Relaxed structures: FrSnTe3

In FrSnTe3, one Sn atom in 6 was replaced by In, Pb or Bi. All runs used one cell of 30 atoms, in which the atoms and the lattice relaxed.

FrSnTe3 (P-1), relaxed in r2SCAN:
{"group": "P-1", "cell": {"a": 7.845, "b": 8.321, "c": 8.518, "alpha": 101.89, "beta": 115.93, "gamma": 102.96}, "sites": [["Fr", "2i", 0.2121, 0.1931, 0.3288], ["Sn", "2i", 0.1592, 0.4461, 0.8917], ["Te", "2i", 0.2033, 0.6103, 0.6513], ["Te", "2i", 0.2565, 0.6995, 0.22], ["Te", "2i", 0.328, 0.1962, 0.9132]]}

FrSnTe3 (P-1), relaxed in PBEsol:
{"group": "P-1", "cell": {"a": 7.63, "b": 7.935, "c": 8.385, "alpha": 101.02, "beta": 116.56, "gamma": 102.49}, "sites": [["Fr", "2i", 0.2096, 0.1964, 0.3229], ["Sn", "2i", 0.1603, 0.4425, 0.8889], ["Te", "2i", 0.2107, 0.6187, 0.6496], ["Te", "2i", 0.2658, 0.7063, 0.221], ["Te", "2i", 0.3403, 0.1817, 0.916]]}

FrSnTe3 (P-1), relaxed in r2SCAN+D3(BJ):
{"group": "P-1", "cell": {"a": 7.769, "b": 8.072, "c": 8.449, "alpha": 101.39, "beta": 116.39, "gamma": 102.72}, "sites": [["Fr", "2i", 0.2139, 0.1945, 0.3276], ["Sn", "2i", 0.1602, 0.4441, 0.8911], ["Te", "2i", 0.2053, 0.6156, 0.6509], ["Te", "2i", 0.259, 0.7027, 0.2212], ["Te", "2i", 0.3288, 0.1848, 0.9103]]}

In substituting for Sn in FrSnTe3 (P-1), 1 in 6, relaxed in r2SCAN:
30
Lattice="5.868 8.3659 0.141 5.7941 -5.092 -7.328 -6.1193 10.6652 -6.8464" pbc="T T T"
Fr -0.191 6.292 -11.945
Te 3.701 8.101 -11.745
Fr 3.687 2.261 -9.491
Te 5.318 9.041 -9.518
Te -2.279 8.499 -9.379
Fr 1.569 10.282 -9.116
Te 9.83 6.259 -8.701
Te 1.953 6.001 -8.635
Te 0.163 13.965 -8.447
Sn 6.492 -1.13 -8.065
Sn 4.519 6.951 -7.867
Te 6.269 4.907 -7.843
Te -3.565 12.665 -7.467
In 2.65 15.012 -7.362
Te 4.308 12.79 -7.077
Te 9.15 1.405 -6.981
Sn 3.023 -1.057 -6.407
Te 1.273 0.988 -6.437
Sn 1.066 7.028 -6.181
Te -0.814 8.972 -6.227
Sn -1.014 15.052 -6.2
Te 5.581 -0.09 -5.633
Te 3.604 7.995 -5.421
Te 1.346 16.121 -5.123
Fr 3.879 3.613 -4.749
Te 0.031 4.892 -4.721
Te 8.111 5.243 -4.578
Fr 1.555 11.575 -4.433
Te 1.711 6.048 -2.273
Fr 6.085 7.774 -2.336

In substituting for Sn in FrSnTe3 (P-1), 1 in 6, relaxed in PBEsol:
30
Lattice="5.5004 7.7897 0.3166 5.5664 -4.9857 -7.5763 -5.8729 9.8803 -6.6829" pbc="T T T"
Fr -0.319 5.553 -11.77
Te 3.527 7.025 -11.706
Fr 3.537 1.833 -9.583
Te 5.195 8.183 -9.613
Te -2.255 8.005 -9.363
Fr 1.593 9.476 -9.237
Te 9.11 5.465 -8.564
Te 1.589 5.149 -8.42
Sn 6.234 -1.369 -8.269
Te -0.194 12.864 -8.145
Sn 4.234 6.174 -7.949
Te 6.097 4.196 -7.741
In 2.408 13.763 -7.346
Te 4.198 11.676 -7.207
Te -3.407 11.469 -7.094
Te 8.539 1.175 -6.736
Te 1.057 0.948 -6.644
Sn 2.884 -1.069 -6.46
Te -0.896 8.529 -6.289
Sn 0.952 6.54 -6.053
Te 5.498 -0.067 -5.895
Sn -1.047 14.04 -5.758
Te 3.599 7.48 -5.515
Te -4.017 7.21 -5.292
Fr 3.644 3.281 -4.764
Te -0.035 4.457 -4.489
Te 7.477 4.75 -4.424
Fr 1.628 10.804 -4.372
Te 1.609 5.622 -2.373
Fr 5.466 7.1 -2.069

Pb substituting for Sn in FrSnTe3 (P-1), 1 in 6, relaxed in r2SCAN:
30
Lattice="5.6414 8.1006 0.1916 5.7479 -5.0913 -7.6094 -6.1828 10.5105 -7.079" pbc="T T T"
Te 2.729 11.512 -13.63
Fr -0.214 6.234 -12.366
Te 3.677 7.53 -11.763
Fr 3.645 2.378 -10.125
Te -2.36 8.439 -9.693
Fr 1.54 10.128 -9.675
Te 5.437 8.691 -9.521
Te 4.396 -2.163 -9.107
Te 1.765 5.744 -8.82
Te -1.211 13.285 -8.425
Sn 6.737 -0.498 -8.124
Pb 2.018 14.178 -8.141
Sn 4.308 6.654 -8.018
Te 6.19 4.714 -7.934
Te 4.148 12.309 -7.369
Te 1.318 0.996 -7.149
Sn 2.877 -1.306 -6.942
Te -0.809 9.053 -6.638
Sn 0.871 6.967 -6.448
Sn -1.212 14.559 -5.894
Te 5.258 -0.109 -5.774
Te 3.471 7.732 -5.583
Te 1.332 15.601 -5.607
Fr 3.599 3.553 -5.013
Te -0.205 4.885 -4.96
Te 7.854 5.088 -4.62
Fr 1.653 11.196 -4.329
Te 1.529 6.194 -2.684
Fr 5.505 7.13 -2.091
Te 2.249 2.124 -1.01

Pb substituting for Sn in FrSnTe3 (P-1), 1 in 6, relaxed in PBEsol:
30
Lattice="5.5721 7.7854 0.2676 5.5847 -4.9017 -7.5409 -5.9203 9.8985 -6.8021" pbc="T T T"
Te 2.798 10.975 -13.193
Fr -0.121 5.806 -12.078
Te 3.617 6.96 -11.468
Fr 3.612 2.169 -9.88
Te -2.182 8.007 -9.387
Te 5.377 8.297 -9.352
Fr 1.612 9.554 -9.37
Te 4.355 -2.119 -9.006
Te 1.653 5.27 -8.549
Te -0.98 12.558 -8.134
Sn 6.618 -0.4 -7.935
Sn 4.22 6.253 -7.891
Te 6.179 4.37 -7.776
Pb 2.182 13.399 -7.842
Te 1.193 1.005 -7.044
Te 4.314 11.529 -7.035
Sn 2.727 -1.334 -6.879
Te -0.861 8.67 -6.424
Sn 0.885 6.614 -6.201
Te 5.102 -0.163 -5.601
Te -3.996 7.074 -5.607
Sn -0.986 13.811 -5.599
Te 3.497 7.422 -5.447
Fr 3.589 3.374 -4.889
Te -0.107 4.544 -4.663
Te 7.692 4.778 -4.446
Fr 1.701 10.634 -4.105
Te 1.624 6.036 -2.626
Fr 5.455 6.829 -1.977
Te 2.205 2.026 -0.991

Bi substituting for Sn in FrSnTe3 (P-1), 1 in 6, relaxed in r2SCAN:
30
Lattice="5.7536 8.1627 0.1243 5.8312 -5.0531 -7.412 -6.2729 10.6267 -7.0286" pbc="T T T"
Te 6.929 10.832 -12.371
Fr -0.39 6.301 -12.147
Te 3.693 7.803 -11.846
Te -2.533 8.7 -9.874
Fr 3.701 2.238 -9.627
Te 5.286 8.801 -9.631
Fr 1.505 10.275 -9.548
Te 9.746 6.057 -8.921
Te 1.861 5.831 -8.804
Te -0.075 13.888 -8.456
Sn 6.537 -1.109 -8.228
Sn 4.407 6.76 -7.953
Te 6.171 4.719 -7.771
Te -3.792 12.539 -7.745
Bi -3.141 6.866 -7.589
Te 4.194 12.55 -7.521
Te 1.212 1.056 -6.754
Sn 2.966 -1.019 -6.675
Te 9.071 1.215 -6.634
Sn 0.98 6.873 -6.379
Te -0.865 8.866 -6.429
Sn -1.237 14.885 -6.131
Te 5.519 -0.08 -5.827
Te 3.474 7.864 -5.547
Te -0.073 4.82 -4.832
Te 7.833 5.177 -4.778
Fr 3.769 3.41 -4.657
Fr 1.571 11.486 -4.678
Te 1.51 5.935 -2.566
Fr 5.682 7.451 -2.239

Bi substituting for Sn in FrSnTe3 (P-1), 1 in 6, relaxed in PBEsol:
30
Lattice="5.7047 7.7788 0.198 5.681 -4.8107 -7.4646 -5.9178 9.8464 -6.7417" pbc="T T T"
Fr -0.239 5.723 -11.91
Te 3.722 7.128 -11.656
Fr 3.744 2.051 -9.57
Te -2.246 8.102 -9.631
Te 5.32 8.363 -9.541
Fr 1.619 9.47 -9.22
Te 3.957 -2.04 -9.026
Te 1.845 5.312 -8.557
Te 0.202 12.95 -8.287
Sn 6.463 -1.042 -8.098
Sn 4.413 6.321 -7.88
Te 6.286 4.352 -7.659
Bi -2.829 6.245 -7.398
Te -3.368 11.554 -7.289
Te 4.491 11.511 -7.248
Te 1.091 1.183 -6.774
Te 8.795 1.277 -6.787
Sn 2.803 -0.984 -6.697
Te -0.788 8.368 -6.185
Sn 1.118 6.422 -6.103
Sn -1.049 13.855 -5.983
Te 5.366 -0.094 -5.71
Te 3.649 7.457 -5.433
Te 1.294 14.832 -4.756
Fr 3.798 3.294 -4.682
Te 7.693 4.854 -4.677
Te 0.077 4.382 -4.54
Fr 1.723 10.791 -4.478
Te 1.666 5.696 -2.411
Fr 5.696 7.106 -2.135

Bi substituting for Sn in FrSnTe3 (P-1), 1 in 6, relaxed in r2SCAN+D3(BJ):
30
Lattice="5.7275 7.9207 0.1406 5.7889 -4.9069 -7.4114 -6.1515 10.2302 -6.9075" pbc="T T T"
Te 6.954 10.445 -12.293
Fr -0.318 6.049 -12.025
Te 3.716 7.45 -11.747
Te -2.444 8.42 -9.763
Fr 3.706 2.133 -9.59
Te 5.296 8.54 -9.567
Fr 1.542 9.871 -9.428
Te 9.71 5.843 -8.87
Te 1.866 5.579 -8.712
Te -0.005 13.368 -8.363
Sn 6.522 -1.086 -8.179
Sn 4.417 6.506 -7.896
Te 6.2 4.48 -7.73
Te -3.646 12.012 -7.603
Bi -3.045 6.575 -7.51
Te 4.267 12.02 -7.447
Sn 2.945 -0.991 -6.651
Te 1.2 1.089 -6.716
Te 8.978 1.248 -6.634
Sn 1.016 6.638 -6.287
Te -0.839 8.616 -6.319
Sn -1.178 14.361 -6.047
Te 5.495 -0.058 -5.791
Te 3.523 7.623 -5.486
Te -0.022 4.598 -4.728
Te 7.785 4.974 -4.74
Fr 3.782 3.33 -4.65
Fr 1.631 11.103 -4.597
Te 1.553 5.798 -2.514
Fr 5.657 7.22 -2.206
